Relaxed surfaces of P2CrAlO2N4 (Cm)

Miller indices refer to the conventional cell with roughly a = 11.8 Å, b = 2.9 Å, c = 5.5 Å, beta = 103.8°. A slab's termination, or an adsorbate's site, needn't be the most stable one. Unless it was free, the lattice is the bulk crystal's, which may come from another functional.

A (100) slab (4 Al, 4 Cr, 16 N, 8 O and 8 P atoms), relaxed in r2SCAN with the first 20 atoms held:
40
Lattice="5.5765 0 0 2.7886 5.4627 0 0 0 25.8706" pbc="T T F"
N 2.788 2.645 10.834
N 5.577 2.645 10.834
O 2.788 0.051 11.042
O 5.576 0.051 11.042
Cr 4.183 4.068 11.022
Cr 6.971 4.068 11.022
P 2.788 1.39 11.862
P 5.576 1.39 11.862
N 1.394 1.377 12.766
N 4.182 1.377 12.766
N 4.183 4.092 13.105
N 6.971 4.092 13.105
P 2.789 4.063 13.992
P 5.577 4.063 13.992
O 2.788 0.009 14.757
O 5.577 0.009 14.757
Al 1.394 1.378 14.798
Al 4.182 1.378 14.798
N 2.788 2.75 14.944
N 5.576 2.75 14.944
N 2.789 5.278 7.076
N 5.577 5.278 7.076
P 4.183 5.274 7.867
P 6.971 5.274 7.867
O 1.394 1.343 8.602
O 4.182 1.343 8.602
Al 2.788 2.609 8.932
Al 5.577 2.609 8.932
N 4.183 3.964 8.928
N 6.971 3.964 8.928
N 1.395 1.403 16.745
N 4.183 1.403 16.745
Cr 2.789 2.804 16.939
Cr 5.577 2.804 16.939
O 4.183 4.21 17.272
O 6.972 4.21 17.272
P 1.395 0.227 17.931
P 4.183 0.227 17.931
N 2.789 0.374 18.732
N 5.577 0.374 18.732

A (010) slab (16 Al, 16 Cr, 64 N, 32 O and 32 P atoms), relaxed in r2SCAN:
160
Lattice="10.9255 0 0 2.9845 11.9292 0 0 0 24.0394" pbc="T T F"
O 5.513 1.691 6.881
O 10.975 1.691 6.881
N 5.575 9.854 6.945
N 11.038 9.854 6.945
N 2.917 2.27 7.02
N 8.38 2.27 7.02
O 2.909 10.237 6.984
O 8.371 10.237 6.984
N 2.919 6.02 7.131
N 8.381 6.02 7.131
Cr 5.533 7.562 7.148
Cr 10.996 7.562 7.148
N 5.63 5.788 7.239
N 11.093 5.788 7.239
Al 2.892 4.244 7.331
Al 8.355 4.244 7.331
P 4.137 1.393 7.398
P 9.6 1.393 7.398
P 4.318 10.608 7.378
P 9.781 10.608 7.378
Al 7.001 9.995 8.289
Al 12.464 9.994 8.289
Cr 1.436 1.891 8.434
Cr 6.899 1.891 8.434
P 2.824 6.927 8.38
P 8.286 6.927 8.38
N 7.016 8.031 8.384
N 12.479 8.031 8.384
N 4.054 0.248 8.536
N 9.517 0.248 8.536
N 1.47 3.887 8.513
N 6.933 3.887 8.513
P 5.636 4.91 8.537
P 11.099 4.91 8.537
O 4.127 7.893 8.467
O 9.59 7.893 8.467
O 4.264 4.039 8.59
O 9.726 4.039 8.59
N 4.352 11.717 8.555
N 9.815 11.717 8.555
N 5.71 9.898 9.843
N 11.173 9.898 9.843
O 5.443 1.858 9.9
O 10.905 1.858 9.9
N 2.801 2.095 9.934
N 8.264 2.095 9.934
N 2.844 6.116 9.905
N 8.307 6.116 9.905
Cr 5.613 7.838 9.857
Cr 11.076 7.838 9.857
O 2.966 10.088 9.879
O 8.429 10.088 9.879
P 4.069 1.083 9.993
P 9.532 1.083 9.993
Al 2.842 4.103 9.99
Al 8.304 4.103 9.99
N 5.6 5.746 9.977
N 11.063 5.746 9.977
P 4.378 10.83 9.952
P 9.841 10.83 9.952
Al 7.072 10.025 11.247
Al 12.535 10.025 11.247
N 4.089 0.167 11.346
N 9.552 0.167 11.346
Cr 1.393 1.894 11.35
Cr 6.856 1.894 11.35
P 5.616 4.87 11.342
P 11.079 4.87 11.342
P 2.834 7.019 11.263
P 8.297 7.019 11.263
O 4.181 7.842 11.29
O 9.644 7.842 11.29
N 7.033 8.041 11.276
N 12.496 8.041 11.276
N 4.358 11.725 11.313
N 9.821 11.725 11.313
N 1.472 3.919 11.366
N 6.935 3.919 11.366
O 4.207 4.098 11.368
O 9.67 4.098 11.368
O 5.421 1.877 12.749
O 10.883 1.877 12.749
N 5.597 5.761 12.727
N 11.06 5.761 12.727
N 2.849 6.131 12.692
N 8.312 6.131 12.692
Cr 5.616 7.858 12.69
Cr 11.079 7.858 12.69
N 5.696 9.884 12.673
N 11.158 9.884 12.673
O 2.968 10.062 12.672
O 8.431 10.062 12.672
P 4.377 10.834 12.698
P 9.84 10.834 12.698
P 4.074 1.055 12.776
P 9.536 1.055 12.776
N 2.809 2.077 12.763
N 8.272 2.077 12.763
Al 2.849 4.06 12.792
Al 8.311 4.06 12.792
P 2.829 7.047 14.046
P 8.292 7.047 14.046
Al 7.064 10.068 14.049
Al 12.527 10.068 14.049
N 4.084 0.151 14.133
N 9.546 0.151 14.133
P 5.618 4.865 14.088
P 11.08 4.865 14.088
O 4.203 7.822 14.139
O 9.665 7.822 14.139
N 7.024 8.058 14.105
N 12.486 8.059 14.105
N 4.361 11.71 14.063
N 9.824 11.71 14.063
Cr 1.39 1.872 14.183
Cr 6.853 1.872 14.183
N 1.486 3.933 14.196
N 6.949 3.933 14.196
O 4.205 4.123 14.161
O 9.668 4.123 14.161
O 3.024 10.001 15.449
O 8.486 10.001 15.449
N 5.591 5.752 15.485
N 11.054 5.752 15.485
N 2.815 6.211 15.502
N 8.277 6.211 15.502
N 5.693 9.851 15.524
N 11.156 9.851 15.524
P 4.395 10.874 15.503
P 9.858 10.874 15.503
O 5.367 1.926 15.574
O 10.83 1.926 15.574
Cr 5.658 7.854 15.605
Cr 11.121 7.854 15.605
P 4.063 0.962 15.659
P 9.525 0.962 15.659
N 2.794 2.066 15.654
N 8.257 2.066 15.654
Al 2.778 4.029 15.749
Al 8.241 4.029 15.749
P 2.897 7.356 16.641
P 8.36 7.356 16.641
P 5.557 4.643 16.662
P 11.02 4.643 16.662
Al 7.115 10.207 16.707
Al 12.577 10.207 16.707
N 4.384 11.751 16.802
N 9.847 11.751 16.802
N 4.151 0.053 16.906
N 9.614 0.053 16.906
Cr 1.313 1.596 16.892
Cr 6.776 1.596 16.892
N 7.139 8.232 17.018
N 12.602 8.232 17.018
N 1.352 3.888 17.093
N 6.814 3.888 17.093
O 4.148 4.272 17.056
O 9.611 4.272 17.056
O 4.272 7.656 17.157
O 9.735 7.656 17.157

A (401) slab (10 Al, 10 Cr, 40 N, 20 O and 20 P atoms), relaxed in r2SCAN with the first 40 atoms held:
100
Lattice="5.5765 0 0 -1.3936 13.5482 0 0 0 27.2106" pbc="T T F"
O 1.394 7.838 11.636
O 4.183 7.838 11.636
N 0 3.288 11.679
N 2.788 3.288 11.679
N 0.001 12.231 11.95
N 2.789 12.231 11.95
P 0 1.709 12.05
P 2.788 1.709 12.05
Al 0 9.049 12.276
Al 2.788 9.049 12.276
Cr 1.394 4.483 12.475
Cr 4.183 4.483 12.475
P 1.395 11.814 12.734
P 4.183 11.814 12.734
N 1.394 1.299 12.856
N 4.182 1.299 12.856
N 1.394 10.216 13.01
N 4.182 10.216 13.01
O 0 5.772 13.129
O 2.789 5.772 13.129
O 1.395 12.743 14.041
O 4.183 12.743 14.041
N 0.001 8.193 14.084
N 2.789 8.193 14.084
N 1.395 3.588 14.355
N 4.183 3.588 14.355
P 0 6.614 14.455
P 2.789 6.614 14.455
Al 1.394 0.406 14.681
Al 4.182 0.406 14.681
Cr 1.395 9.388 14.879
Cr 4.183 9.388 14.879
P 0 3.171 15.139
P 2.789 3.171 15.139
N 1.395 6.204 15.261
N 4.183 6.204 15.261
N 0 1.573 15.415
N 2.788 1.573 15.415
O 0.001 10.677 15.534
O 2.789 10.677 15.534
O 1.395 11.831 6.775
O 4.183 11.831 6.775
N 0 2.835 6.95
N 2.788 2.835 6.95
P 1.394 2.464 7.646
P 4.182 2.464 7.646
Al 1.394 13.333 7.644
Al 4.183 13.333 7.644
N 1.394 0.848 8.04
N 4.182 0.848 8.04
P 1.395 10.883 8.073
P 4.183 10.882 8.073
N 0 10.098 8.204
N 2.789 10.098 8.204
O 1.394 3.322 9.052
O 4.182 3.322 9.052
N 1.394 12.175 9.199
N 4.183 12.175 9.199
N 0 7.307 9.535
N 2.788 7.307 9.535
Al 0 4.176 9.994
Al 2.788 4.176 9.994
Cr 0 13.188 10.061
Cr 2.789 13.188 10.061
P 1.394 6.94 10.227
P 4.183 6.94 10.227
N 1.394 5.329 10.607
N 4.183 5.329 10.607
O 0 0.929 10.711
O 2.788 0.929 10.711
N 0.001 13.187 16.439
N 2.789 13.187 16.439
O 0.001 3.996 16.473
O 2.789 3.996 16.473
P 0.001 11.595 16.891
P 2.789 11.595 16.891
Al 1.395 5.188 16.99
Al 4.183 5.188 16.99
N 1.394 8.553 17.048
N 4.182 8.553 17.048
Cr 0 0.802 17.236
Cr 2.789 0.802 17.236
N 0 6.31 17.519
N 2.789 6.31 17.519
P 0 7.949 17.724
P 2.788 7.949 17.724
N 1.395 11.35 17.664
N 4.183 11.35 17.664
O 1.395 1.932 18.152
O 4.183 1.932 18.152
N 1.395 4.53 18.948
N 4.183 4.53 18.948
Cr 0.001 5.873 19.343
Cr 2.789 5.873 19.343
O -0.002 7.87 19.278
O 2.787 7.87 19.278
P 1.395 2.907 19.453
P 4.183 2.907 19.453
N 0.001 2.639 20.205
N 2.789 2.639 20.205

A (201) slab (6 Al, 6 Cr, 24 N, 12 O and 12 P atoms), relaxed in r2SCAN with the first 20 atoms held:
60
Lattice="5.5765 0 0 1.3942 8.9717 0 0 0 24.2904" pbc="T T F"
O 2.789 5.359 10.772
O 5.577 5.359 10.772
Al 2.788 8.745 10.828
Al 5.577 8.745 10.828
N 1.395 2.926 11.367
N 4.183 2.926 11.367
N 2.788 0.701 11.849
N 5.576 0.701 11.849
P 2.789 2.315 12.01
P 5.577 2.315 12.01
P 2.789 5.815 12.275
P 5.577 5.815 12.275
N 2.789 7.435 12.341
N 5.577 7.435 12.341
N 1.395 5.204 12.941
N 4.183 5.204 12.941
Cr 1.395 8.374 13.427
Cr 4.183 8.374 13.427
O 2.789 2.859 13.519
O 5.577 2.859 13.519
O 2.791 3.961 6.234
O 5.575 3.961 6.233
N 1.395 1.897 7.061
N 4.183 1.895 7.063
P 2.789 2.669 7.194
P 5.577 2.669 7.194
Al 2.789 5.1 7.526
Al 5.576 5.1 7.525
N 2.788 8.074 7.562
N 5.576 8.073 7.563
P 1.394 7.61 8.167
P 4.182 7.611 8.168
N 1.394 5.965 8.258
N 4.182 5.966 8.259
N 2.788 3.548 8.669
N 5.577 3.548 8.668
O 1.394 8.223 9.727
O 4.182 8.224 9.727
Cr 1.394 4.31 9.782
Cr 4.183 4.31 9.782
Al 1.395 3.829 14.339
Al 4.183 3.829 14.339
O 1.395 0.474 14.467
O 4.183 0.474 14.467
N 2.789 4.789 15.143
N 5.577 4.789 15.144
N 1.394 7.061 15.269
N 4.182 7.061 15.269
P 2.788 6.306 15.771
P 5.576 6.306 15.771
P 1.395 1.028 16.01
P 4.183 1.027 16.01
N 1.395 2.718 16.013
N 4.183 2.718 16.013
N 2.789 0.594 16.677
N 5.577 0.594 16.677
Cr 2.789 3.884 16.779
Cr 5.577 3.884 16.779
O 2.787 5.836 17.253
O 5.575 5.836 17.253
